Relaxed structures from a DFT study of interstitial O near the interface of SiO2 on Si3N4

They can include metastable forms and reference structures, such as a clean host or a free molecule. Learned potentials proposed many of the starting structures, and made any amorphous part.

A periodic cell (H22N162O151Si194, charge +2), relaxed in HSE06:
529
Lattice="11.3 11.3 0 -11.3 11.3 0 0.0291 0.0511 25.4063" pbc="T T T"
O 6.309 10.14 0.117
Si 6.878 8.622 0.219
O -4.989 10.146 0.151
N 1.803 6.47 0.341
Si -4.428 8.625 0.262
Si -8.072 9.736 0.321
Si 3.226 9.726 0.287
O -0.804 10.59 0.35
O 10.502 10.588 0.341
O -2.288 17.201 0.348
N 1.804 17.784 0.345
O -2.314 5.928 0.396
N -0.57 19.172 0.427
N -0.566 7.871 0.456
Si -1.647 2.257 0.702
Si -1.659 13.55 0.706
O 5.005 5.914 0.785
N -7.102 8.375 0.83
N 4.199 8.364 0.791
O 4.986 17.228 0.815
N 1.686 9.272 0.862
N 1.685 20.574 0.884
O -0.2 2.953 0.966
O -0.214 14.255 0.951
Si 1.165 2.023 1.08
N 3.789 11.143 1.067
N -7.512 11.152 1.102
Si 1.159 13.337 1.064
Si -5.164 16.088 1.073
Si 6.122 16.111 1.101
N -2.985 3.1 1.29
Si 3.49 3.832 1.327
Si -5.782 10.913 1.294
Si 5.522 10.91 1.262
N -2.999 14.39 1.29
Si 3.487 15.144 1.326
Si -1.286 6.628 1.425
Si -1.277 17.912 1.389
N -5.024 12.338 1.636
N 6.282 12.337 1.603
O -8.733 13.847 1.698
O 2.56 13.857 1.682
N -6.203 14.813 1.729
N 5.093 14.818 1.727
N -4.673 7.966 1.846
N 6.64 7.965 1.806
N 9.28 12.18 1.84
Si -0.67 11.135 1.901
Si 10.63 11.13 1.895
N -2.022 12.182 1.867
N -0.092 5.515 2.005
Si 1.529 6.132 1.956
N -0.08 16.813 1.989
Si 1.536 17.447 1.966
Si -3.518 12.899 2.087
Si 7.787 12.898 2.067
N 0.692 0.878 2.228
N 0.679 12.199 2.227
N 2.723 4.968 2.333
Si 5.043 8.415 2.342
N 2.731 16.283 2.339
N -4.189 5.288 2.448
Si -6.263 8.426 2.388
N -4.176 16.579 2.413
Si 1.315 9.198 2.558
Si 1.315 20.497 2.58
Si -5.773 13.461 2.732
Si 5.531 13.455 2.703
Si -3.261 3.895 2.794
N -6.084 10.064 2.814
N 5.212 10.051 2.779
Si -3.253 15.195 2.797
N -2.145 7.127 2.907
H -1.009 9.063 2.944
N -0.298 9.783 2.878
Si -7.532 11.026 2.892
Si 3.767 11.018 2.857
Si -3.892 18.219 2.917
N -2.138 18.394 2.88
H -1.015 20.352 2.944
N -0.306 21.073 2.866
Si -3.9 6.93 2.963
N 1.478 7.548 3.054
N 1.485 18.847 3.089
H 3.653 6.844 3.399
N 7.083 13.844 3.401
N -4.215 13.855 3.421
Si -0.301 15.91 3.431
Si -0.319 4.625 3.453
N -8.901 10.183 3.519
N 2.391 10.192 3.499
H 3.63 18.197 3.486
N 4.405 7.47 3.639
N -6.984 12.572 3.647
N 4.32 12.56 3.606
N 0.873 3.427 3.741
N -1.811 3.867 3.735
N -6.898 7.506 3.706
N 0.899 14.732 3.733
N -1.785 15.129 3.716
Si 0.717 1.695 3.827
Si 2.377 4.236 3.836
Si 0.718 13.011 3.83
Si 2.399 15.548 3.839
H -1.565 1.877 4.105
H -1.577 13.087 4.089
N -0.823 1.286 4.445
Si -1.639 6.743 4.535
N 6.833 7.343 4.548
N -0.802 12.608 4.515
Si -1.63 17.984 4.504
N -0.142 6.005 4.641
N -4.47 7.4 4.588
N -0.123 17.276 4.631
N 2.403 5.667 4.715
Si 1.336 6.92 4.685
N 2.417 16.955 4.75
Si 1.351 18.208 4.728
N -9.338 12.437 4.909
N 1.98 12.461 4.887
N 3.415 3.523 4.998
N 3.472 14.834 4.965
N -2.848 5.587 5.127
Si 5.24 7.181 5.099
Si -9.394 10.711 5.098
Si 1.9 10.743 5.072
Si -7.78 13.162 5.107
Si 3.546 13.173 5.059
H 7.463 13.758 5.145
N -2.839 16.811 5.1
Si -6.051 7.231 5.166
H -3.863 13.747 5.18
Si -2.261 4.045 5.441
Si -2.233 15.281 5.434
N 0.372 10.473 5.744
N 0.344 21.7 5.672
N -2.03 7.825 5.843
Si 10.307 11.59 5.754
N -2.024 19.035 5.816
Si 3.284 4.989 5.946
Si -3.504 6.881 5.925
Si -0.969 11.652 5.862
N 8.1 14.011 5.914
Si -3.505 18.108 5.876
N 4.846 5.661 5.988
N -3.229 13.994 5.954
Si 3.333 16.275 5.955
N 4.868 16.997 6.027
H 5.566 10.703 6.118
N 1.832 7.715 6.162
N 3.048 10.166 6.237
N 8.962 10.632 6.213
N 1.876 18.956 6.238
N -8.242 10.127 6.263
N -2.356 10.75 6.335
H -0.38 16.217 6.32
H -0.458 5.016 6.384
N 5.049 8.276 6.47
H -5.762 10.686 6.459
N -6.224 8.295 6.571
N 4.205 12.837 6.634
N -1.063 15.533 6.624
N -1.132 4.311 6.655
Si 3.339 8.531 6.719
N -7.153 12.835 6.702
Si -7.94 8.506 6.815
Si 4.358 11.123 6.823
Si -1.977 20.343 6.846
Si -1.991 9.132 6.888
Si -7.047 11.131 6.987
N -0.586 0.829 7.311
N -4.307 17.827 7.339
N 2.246 5.183 7.361
N -4.283 6.581 7.402
N -0.498 12.156 7.418
N 2.339 16.395 7.409
Si -5.518 16.553 7.377
Si 5.815 16.588 7.409
Si 0.354 21.925 7.376
Si 0.458 10.682 7.45
Si -3.861 13.794 7.523
Si 7.48 13.78 7.48
N 6.075 14.858 7.543
N -5.264 14.833 7.622
Si 1.793 6.811 7.687
Si 6.333 8.12 7.728
N 7.705 9.134 7.667
Si 8.022 10.861 7.661
N -3.587 9.192 7.765
Si -3.318 10.922 7.791
N 6.847 12.128 7.761
Si 1.87 18.038 7.757
Si -4.96 8.156 7.858
N -0.518 9.331 7.932
N -4.519 12.185 7.945
N -0.532 20.554 7.933
Si 4.708 13.853 8.012
Si -6.665 13.863 8.086
Si -1.083 3.79 8.239
N -9.69 11.511 8.157
Si -1.032 15.1 8.236
N 0.548 3.152 8.283
N 3.134 7.722 8.25
N 3.195 18.951 8.339
Si 0.502 1.487 8.409
N 1.687 11.568 8.382
N 0.585 14.442 8.384
N -2.399 2.699 8.498
N 4.348 10.79 8.527
N -2.405 14.062 8.498
Si 1.907 4.077 8.617
Si 0.531 12.795 8.56
N -7.115 10.858 8.718
Si 2.007 15.297 8.681
N 4.872 5.513 8.785
N 0.555 6.96 8.912
N 3.275 14.228 8.946
N -8.073 14.419 8.888
N 4.949 16.813 8.86
N 0.618 18.232 8.951
N 8.87 11.123 9.14
Si 5.752 11.672 9.08
Si 0.217 8.602 9.247
Si -5.684 11.702 9.241
Si 4.276 7.006 9.295
N 5.625 8.085 9.314
N -2.455 11.237 9.265
Si 0.249 19.883 9.285
Si 4.334 18.29 9.445
N -5.666 8.147 9.479
Si 2.833 10.847 9.451
Si -8.733 10.982 9.45
N -1.142 4.881 9.568
Si 9.378 12.725 9.556
Si -2.016 12.867 9.634
N 5.34 13.217 9.56
N -1.068 16.157 9.582
H -6.065 16.27 9.557
H 5.388 16.293 9.611
N -6.252 13.19 9.719
N 1.693 9.533 9.852
N 1.687 20.843 9.868
N -0.248 1.258 9.97
H -1.979 16.379 9.956
H -1.982 4.824 10.123
N -0.313 12.643 10.125
N 1.629 4.842 10.155
Si 0.178 5.762 10.174
N 6.462 10.614 10.186
N 1.73 16.114 10.174
Si 0.267 17.028 10.201
N -4.897 10.681 10.319
Si 3.884 13.53 10.431
Si -7.788 13.631 10.421
Si 5.792 9.121 10.622
Si 8.033 11.107 10.62
Si -3.347 11.249 10.711
N -8.932 12.316 10.692
N -0.533 8.772 10.804
Si -5.468 9.156 10.85
N 3.737 6.591 10.883
N 3.384 11.867 10.878
N 8.405 12.787 10.95
N -0.403 19.96 10.877
H -2.597 7.084 11.032
N -3.03 12.978 11.008
N 3.89 17.77 11.037
H -2.524 18.352 11.085
Si 2.862 5.101 11.294
Si 2.955 16.3 11.334
Si 0.584 0.832 11.378
Si 0.985 9.334 11.371
N 4.235 9.345 11.411
Si 1.164 20.488 11.458
Si -0.108 12.065 11.645
Si -1.417 7.602 11.731
N 3.725 14.751 11.686
N -7.68 14.874 11.706
N -0.206 6.324 11.803
N -0.139 17.535 11.844
Si -1.321 18.835 11.786
Si 3.458 7.913 11.909
O 6.719 8.671 11.906
O -4.283 8.815 11.948
N -6.864 9.16 11.918
N 8.476 10.657 12.233
Si 4.164 10.921 12.188
Si -7.55 7.614 12.314
N 1.819 8.162 12.29
N -10.399 10.649 12.271
N 0.783 10.789 12.261
N -2.733 10.903 12.309
N 2.027 19.285 12.39
Si 8.953 12.372 12.487
N -0.637 1.489 12.613
Si -2.583 12.632 12.6
O 2.23 5.591 12.727
N -0.902 12.976 12.815
O 2.244 16.686 12.761
Si 1.068 6.713 12.895
Si 7.09 9.916 12.92
N 5.771 11.086 12.879
Si 1.155 17.883 12.932
O 5.588 16.031 12.981
Si -3.972 10.001 13.051
N -5.336 11.105 13.069
O -5.836 16.134 13.153
N -1.752 8.236 13.294
Si -6.778 10.219 13.326
Si -6.958 14.906 13.308
Si 4.466 14.874 13.281
N -1.681 19.516 13.332
H -1.23 20.421 13.412
N 4.135 7.742 13.52
H -1.156 9.019 13.533
O 3.143 11.032 13.461
O -8.112 11.108 13.527
O 7.86 12.861 13.609
O 5.248 13.524 13.607
O -6.158 13.57 13.675
N -6.678 7.041 13.76
Si -9.666 10.718 13.803
Si 1.592 10.767 13.812
O -3.578 13.113 13.769
O -3.739 18.013 13.817
Si -5.309 5.977 13.938
O -3.878 6.792 13.886
Si 6.319 12.391 13.877
Si -5.059 12.476 14.049
Si -5.092 17.197 14.087
Si -0.019 1.805 14.154
O 0.994 3.062 14.241
O 1.094 14.356 14.184
N 4.943 7.215 14.275
Si -0.043 13.229 14.261
O 0.857 6.938 14.497
Si -2.942 7.992 14.518
O 0.821 18.14 14.509
Si -2.904 19.296 14.496
O 3.391 3.849 14.625
N 7.317 9.38 14.576
O -10.438 11.835 14.636
O 0.748 11.857 14.615
O 3.5 15.071 14.61
O 1.471 9.443 14.681
N -3.816 9.481 14.68
O 1.463 20.685 14.659
N -6.536 9.527 14.906
O -1.216 1.986 15.201
O -5.1 5.187 15.344
Si -6.845 7.896 15.251
Si 2.075 3.307 15.443
O 6.268 11.791 15.386
O -1.126 13.577 15.359
Si 2.16 14.586 15.413
Si 1.498 8.056 15.496
O -5.101 11.827 15.538
O -4.916 16.584 15.537
Si 1.482 19.295 15.462
O 4.808 9.553 15.623
Si -5.128 10.176 15.681
Si 6.304 10.223 15.774
O 2.996 18.891 15.84
O -2.211 7.812 15.942
Si 4.535 8.005 15.866
O 2.999 7.631 15.995
O -2.348 19.071 15.994
O -8.959 13.205 16.248
O 2.365 13.151 16.196
O -5.718 7.412 16.331
O 1.401 4.381 16.48
O 1.421 15.62 16.46
Si -4.996 6.003 16.734
Si -1.167 1.936 16.81
O -0.851 5.853 16.842
O -0.829 17.134 16.834
O 5.584 7.368 16.896
O 0.748 8.297 16.887
O 0.777 19.554 16.883
Si -1.104 13.335 16.953
Si -4.903 17.255 17.016
Si -2.04 6.862 17.242
O 0.044 1.008 17.31
O -5.231 9.925 17.283
O 0.086 12.335 17.346
O -2.576 12.805 17.251
O 8.678 12.757 17.266
Si -1.993 18.15 17.298
O -0.902 3.389 17.415
Si 0.072 4.661 17.409
O -3.515 6.184 17.351
O 6.514 10.14 17.38
O -9.355 10.588 17.438
Si -9.652 12.207 17.381
Si 1.691 12.217 17.395
Si 0.15 15.992 17.446
O 1.937 10.591 17.491
O -3.422 17.42 17.599
O -0.814 14.724 17.681
O -5.799 16.261 17.834
O 5.458 16.452 17.765
Si 1.185 9.276 18.128
Si 1.216 20.57 18.093
O -6.592 13.969 18.437
O 4.749 14.099 18.373
Si -3.346 12.992 18.648
O 7.334 14.638 18.604
O -1.664 7.576 18.654
Si -5.514 10.701 18.69
Si 5.937 10.856 18.735
O 4.433 11.461 18.724
O -9.053 12.844 18.742
O 2.33 12.894 18.709
Si 7.99 13.159 18.667
O -1.567 18.898 18.668
O -0.181 21.072 18.745
O -0.216 9.739 18.785
O -4.5 11.923 18.756
O -4.013 14.459 18.756
Si 5.833 15.244 18.755
O 0.444 5 18.922
O -6.97 11.376 18.867
Si -5.5 15.075 18.869
O 0.595 16.456 18.905
O 6.801 12.163 18.994
Si 3.892 12.95 19.124
O 2.088 8.389 19.167
Si -7.506 12.87 19.196
O 2.094 19.712 19.177
Si -1.34 8.878 19.582
Si -1.278 20.221 19.578
O -2.75 9.609 19.822
O 8.592 9.617 19.82
O -2.24 12.684 19.762
O 9.099 12.875 19.794
O -5.276 9.776 19.997
O 6.071 9.878 20.015
O 3.822 6.537 20.198
O 5.749 15.948 20.193
O 3.843 17.888 20.214
O -5.599 15.848 20.27
Si 0.684 4.942 20.515
Si 2.488 7.447 20.458
Si 0.75 16.29 20.509
Si 2.51 18.793 20.477
O 1.799 3.793 20.729
O -7.424 13.392 20.716
O 3.947 13.42 20.664
O 1.852 15.121 20.699
O 1.284 6.421 20.866
Si -3.938 9.833 20.918
Si 7.417 9.854 20.928
O 1.327 17.757 20.936
Si 4.802 5.596 21.114
O -0.707 8.739 21.076
Si 4.836 16.933 21.093
O -0.634 20.105 21.067
O -0.676 4.548 21.347
Si -2.339 12.259 21.318
Si 8.998 12.318 21.316
O -0.632 15.848 21.289
Si 3.086 3.238 21.534
Si 3.139 14.549 21.497
O -3.659 11.315 21.565
O 7.724 11.321 21.581
O 10.289 11.411 21.644
O 2.857 8.427 21.7
O -1.074 11.344 21.699
O 2.878 19.787 21.71
O 3.921 4.553 21.991
O -5.514 6.548 21.996
O 5.772 6.537 21.97
O 7.303 8.686 22.034
O -2.334 13.709 22.039
O 3.987 15.852 21.956
O -4.005 8.697 22.06
O 8.936 13.718 22.125
Si -0.46 9.934 22.177
Si -0.416 21.305 22.168
O 1.12 10.243 22.369
O -10.143 10.308 22.407
Si -1.271 3.556 22.524
Si -1.245 14.849 22.457
O -8.666 13.749 22.837
O 2.66 13.762 22.798
Si -4.487 7.388 22.905
Si 6.812 7.376 22.872
O -0.029 2.675 23.034
Si -9.088 9.225 22.975
Si 2.189 9.183 22.955
O -0.004 13.98 22.989
O -3.215 6.461 23.295
O -3.22 17.743 23.257
O -1.155 9.426 23.534
O -1.146 20.786 23.505
Si 1.392 2.931 23.712
Si 1.415 14.243 23.675
O -1.953 15.616 23.697
O 1.46 15.922 23.744
O -1.954 4.332 23.767
O 1.44 4.609 23.768
O 1.279 8.127 23.788
O 1.292 19.464 23.793
O 3.679 6.532 24.004
O 3.227 9.809 24.042
O 3.684 17.852 24.017
O -8.052 9.827 24.077
N -5.182 7.778 24.419
N 6.118 7.768 24.385
Si -2.964 16.643 24.43
Si -2.975 5.365 24.474
Si 2.542 5.494 24.581
Si 2.544 16.81 24.58
H -1.731 1.813 24.741
H -1.744 13.096 24.747
O 1.504 1.872 24.932
O 1.508 13.199 24.912
O -4.386 4.77 25.045
O -4.373 16.046 25.014
Si 4.711 7.153 25.126
Si -1.338 9.264 25.121
Si -1.332 20.575 25.089
O 3.355 4.227 25.186
Si -6.596 7.17 25.154
O 3.354 15.542 25.186
O 8.449 8.88 25.33
Si 1.082 7.987 25.38
O -2.853 8.882 25.392
Si 1.086 19.302 25.382
